Relaxed surfaces of Sr2BiGaS5 (Pnma)

Miller indices refer to the conventional cell with roughly a = 11.9 Å, b = 8.6 Å, c = 8.7 Å. A slab's termination, or an adsorbate's site, needn't be the most stable one. Unless it was free, the lattice is the bulk crystal's, which may come from another functional.

A (011) slab (8 Bi, 8 Ga, 40 S and 16 Sr atoms), relaxed in r2SCAN+rVV10:
72
Lattice="11.8697 0 0 0 12.2351 0 0 0 26.3183" pbc="T T F"
S 2.601 2.509 7.851
S 3.334 8.627 7.851
Sr 2.062 5.557 8.093
Sr 3.873 11.674 8.093
S 5.128 5.261 8.244
S 0.807 11.378 8.244
Bi 0.247 1.735 8.264
Bi 5.688 7.852 8.264
S 5.85 1.802 8.458
S 0.085 7.92 8.458
S 11.084 4.359 9.205
S 6.72 10.477 9.205
Ga 7.198 0.441 9.501
S 9.398 0.701 9.51
Ga 10.606 6.559 9.501
S 8.407 6.818 9.51
Sr 7.989 3.728 9.679
Sr 9.815 9.845 9.679
Ga 4.777 5.584 10.461
Ga 1.158 11.701 10.461
S 0.666 1.667 10.83
Sr 3.831 2.298 10.768
S 5.269 7.784 10.83
Sr 2.104 8.416 10.768
S 2.579 5.345 10.955
S 3.356 11.463 10.955
S 6.695 0.772 11.812
S 5.965 4.325 11.844
S 11.109 6.89 11.812
S 11.84 10.442 11.844
Bi 11.637 4.318 11.913
Bi 6.168 10.435 11.913
Sr 9.766 0.569 12.459
S 9.236 3.677 12.513
Sr 8.039 6.687 12.459
S 8.569 9.794 12.513
S 3.301 2.256 13.805
S 2.634 8.374 13.805
Sr 3.831 5.364 13.859
Sr 2.104 11.481 13.859
Bi 5.702 1.615 14.406
Bi 0.233 7.733 14.406
S 0.03 1.608 14.474
S 0.76 5.16 14.506
S 5.905 7.725 14.474
S 5.175 11.278 14.506
S 8.514 0.588 15.363
S 9.291 6.705 15.363
S 6.601 4.266 15.489
S 11.204 10.384 15.489
Sr 9.766 3.634 15.55
Sr 8.039 9.752 15.55
Ga 10.712 0.349 15.857
Ga 7.093 6.466 15.857
Sr 2.054 2.205 16.639
Sr 3.88 8.323 16.639
S 3.463 5.232 16.808
Ga 1.263 5.492 16.817
S 2.472 11.35 16.808
Ga 4.671 11.609 16.817
S 5.149 1.574 17.113
S 0.785 7.691 17.113
S 11.784 4.131 17.861
S 6.02 10.248 17.861
S 11.063 0.672 18.075
Bi 6.182 4.198 18.054
S 6.742 6.79 18.075
Bi 11.623 10.316 18.054
Sr 7.997 0.376 18.226
Sr 9.807 6.494 18.226
S 8.536 3.424 18.467
S 9.268 9.541 18.467

A (100) slab (4 Bi, 4 Ga, 20 S and 8 Sr atoms), relaxed in r2SCAN+rVV10 with the first 14 atoms held:
36
Lattice="8.6188 0 0 0 8.6841 0 0 0 27.3762" pbc="T T F"
Sr 4.391 5.319 11.587
Sr 8.537 5.319 11.587
Ga 2.155 2.839 12.494
S 0.37 1.508 12.928
S 3.94 1.508 12.928
Bi 2.155 8.256 13.466
S 6.464 4.03 13.635
S 2.155 4.654 13.741
Bi 6.464 0.428 13.91
S 4.679 7.176 14.448
S 8.249 7.176 14.448
Ga 6.464 5.845 14.882
Sr 0.082 3.365 15.79
Sr 4.228 3.365 15.79
S 6.464 0.52 7.986
Bi 6.464 4.021 8.088
S 4.659 5.798 8.498
S 8.269 5.798 8.498
Ga 6.464 7.171 8.851
Sr 4.375 0.938 10.09
Sr 8.553 0.938 10.09
S 2.155 3.163 10.271
S 6.464 3.2 10.483
S 2.155 7.516 10.973
S 6.464 7.542 11.183
S 2.155 1.142 16.193
S 6.464 1.168 16.403
S 2.155 5.484 16.893
S 6.464 5.521 17.105
Sr 0.066 7.746 17.286
Sr 4.244 7.746 17.286
Ga 2.155 1.513 18.525
S 0.349 2.886 18.878
S 3.96 2.886 18.878
Bi 2.155 4.663 19.288
S 2.155 8.164 19.39

A (010) slab (8 Bi, 8 Ga, 40 S and 16 Sr atoms), relaxed in r2SCAN+rVV10:
72
Lattice="8.6841 0 0 0 11.8697 0 0 0 32.4746" pbc="T T F"
S 1.575 5.232 7.81
S 2.767 11.167 7.81
Sr 1.007 2.143 8.225
Sr 3.335 8.077 8.225
Ga 2.916 4.787 9.613
Ga 1.426 10.722 9.613
Bi 8.296 5.769 9.718
Bi 4.731 11.704 9.718
S 8.345 0.145 9.864
S 7.612 3.353 9.925
S 4.681 6.08 9.864
S 5.415 9.288 9.925
S 3.203 2.606 9.998
S 1.139 8.54 9.998
S 1.524 5.377 11.42
S 2.818 11.311 11.42
Sr 0.977 2.201 12.001
Sr 5.339 3.885 11.963
Sr 3.365 8.136 12.001
Sr 7.687 9.819 11.963
S 5.809 0.781 12.269
S 7.217 6.716 12.269
Bi 3.883 0.231 14.051
Ga 7.162 1.195 14.063
S 3.115 2.663 14.145
S 7.587 3.398 14.092
S 4.037 5.89 14.08
Bi 0.459 6.166 14.051
Ga 5.864 7.13 14.063
S 1.227 8.597 14.145
S 5.439 9.333 14.092
S 0.305 11.825 14.08
S 5.827 0.739 15.831
S 7.199 6.674 15.831
Sr 5.309 3.83 16.132
Sr 7.717 9.765 16.132
Sr 0.967 2.105 16.343
Sr 3.375 8.039 16.343
S 1.485 5.195 16.644
S 2.857 11.13 16.644
S 7.457 3.272 18.329
S 5.569 9.207 18.329
S 8.379 0.044 18.395
S 3.245 2.536 18.382
Ga 2.82 4.74 18.412
Bi 8.225 5.704 18.424
S 4.647 5.979 18.395
S 1.097 8.471 18.382
Ga 1.522 10.675 18.412
Bi 4.801 11.638 18.424
S 1.467 5.154 20.206
S 2.875 11.089 20.206
Sr 0.997 2.05 20.512
Sr 5.319 3.734 20.473
Sr 3.345 7.985 20.512
Sr 7.708 9.669 20.473
S 5.866 0.558 21.055
S 7.16 6.493 21.055
S 3.269 2.582 22.549
S 7.545 3.329 22.477
S 1.073 8.517 22.549
S 5.481 9.264 22.477
S 4.003 5.79 22.611
S 0.339 11.725 22.611
Bi 3.953 0.166 22.757
Bi 0.389 6.101 22.757
Ga 7.258 1.148 22.861
Ga 5.768 7.082 22.861
Sr 5.349 3.792 24.25
Sr 7.677 9.727 24.25
S 5.917 0.703 24.664
S 7.109 6.638 24.664

A (210) slab (12 Bi, 12 Ga, 60 S and 24 Sr atoms), relaxed in r2SCAN+rVV10:
108
Lattice="8.6841 0 0 0 20.9291 0 0 0 28.7303" pbc="T T F"
S 7.224 0.03 7.709
S 5.802 10.494 7.709
S 0.92 2.948 8.036
S 3.423 13.413 8.036
Sr 7.743 5.498 8.07
Sr 5.283 15.963 8.07
S 0.403 8.408 8.164
S 3.939 18.873 8.164
Bi 3.926 8.739 8.305
Bi 0.416 19.204 8.305
S 5.58 3.405 8.576
S 7.446 13.869 8.576
Sr 3.344 1.252 8.998
Ga 7.207 9.256 8.961
Sr 0.998 11.717 8.998
Ga 5.819 19.72 8.961
S 2.796 6.062 9.145
S 1.546 16.526 9.145
S 5.834 7.456 9.53
S 7.192 17.921 9.53
Ga 1.52 4.271 9.705
Ga 2.823 14.735 9.705
Sr 7.677 1.887 10.198
Sr 5.349 12.351 10.198
S 3.193 9.954 10.378
S 1.149 20.419 10.378
Bi 4.737 4.881 10.491
Bi 8.29 15.346 10.491
S 8.406 5.006 10.837
S 4.621 15.47 10.837
S 7.625 10.331 10.936
S 5.401 20.795 10.936
S 2.827 3.148 11.204
Sr 1.038 7.847 11.203
S 1.516 13.612 11.204
Sr 3.304 18.311 11.203
Sr 5.373 8.968 12.596
Sr 7.653 19.433 12.596
S 5.881 3.294 12.745
S 7.145 13.759 12.745
S 3.34 6.438 12.828
S 1.002 16.903 12.828
S 0.346 1.332 13.065
S 3.996 11.796 13.065
Bi 3.973 1.511 13.334
Bi 0.369 11.975 13.334
S 7.485 6.859 13.415
S 5.541 17.323 13.415
Sr 1.034 4.447 13.631
Sr 3.308 14.912 13.631
S 1.553 9.384 13.963
S 2.789 19.848 13.963
Ga 7.227 2.068 14.087
Ga 5.799 12.532 14.087
Ga 2.885 7.663 14.643
Ga 1.457 18.128 14.643
S 5.895 0.347 14.767
S 7.131 10.812 14.767
Sr 5.376 5.284 15.1
Sr 7.65 15.748 15.1
S 3.143 2.872 15.316
S 1.199 13.337 15.316
Bi 8.315 8.22 15.397
Bi 4.711 18.685 15.397
S 4.688 8.399 15.665
S 8.338 18.864 15.665
S 7.682 3.293 15.902
S 5.345 13.757 15.902
S 1.539 6.437 15.986
S 2.803 16.901 15.986
Sr 1.031 0.763 16.134
Sr 3.311 11.227 16.134
Sr 5.38 1.884 17.528
S 7.169 6.583 17.527
Sr 7.646 12.349 17.528
S 5.858 17.048 17.527
S 1.059 9.865 17.795
S 3.283 20.329 17.795
S 4.064 4.725 17.893
S 0.278 15.19 17.893
Bi 0.395 4.849 18.239
Bi 3.947 15.314 18.239
S 5.492 10.241 18.352
S 7.535 20.706 18.352
Sr 3.335 7.844 18.532
Sr 1.007 18.309 18.532
Ga 5.862 5.46 19.025
Ga 7.165 15.925 19.025
S 1.492 2.275 19.2
S 2.85 12.739 19.2
S 7.138 3.669 19.585
S 5.888 14.134 19.585
Sr 7.686 8.479 19.732
Sr 5.341 18.943 19.732
Ga 2.865 0.475 19.769
Ga 1.477 10.94 19.769
S 1.238 6.326 20.155
S 3.104 16.791 20.155
Bi 8.268 0.992 20.425
Bi 4.758 11.456 20.425
S 4.745 1.323 20.567
S 8.281 11.787 20.567
Sr 3.401 4.232 20.661
S 5.262 6.782 20.695
Sr 0.941 14.697 20.661
S 7.765 17.247 20.695
S 2.882 9.701 21.021
S 1.46 20.166 21.021
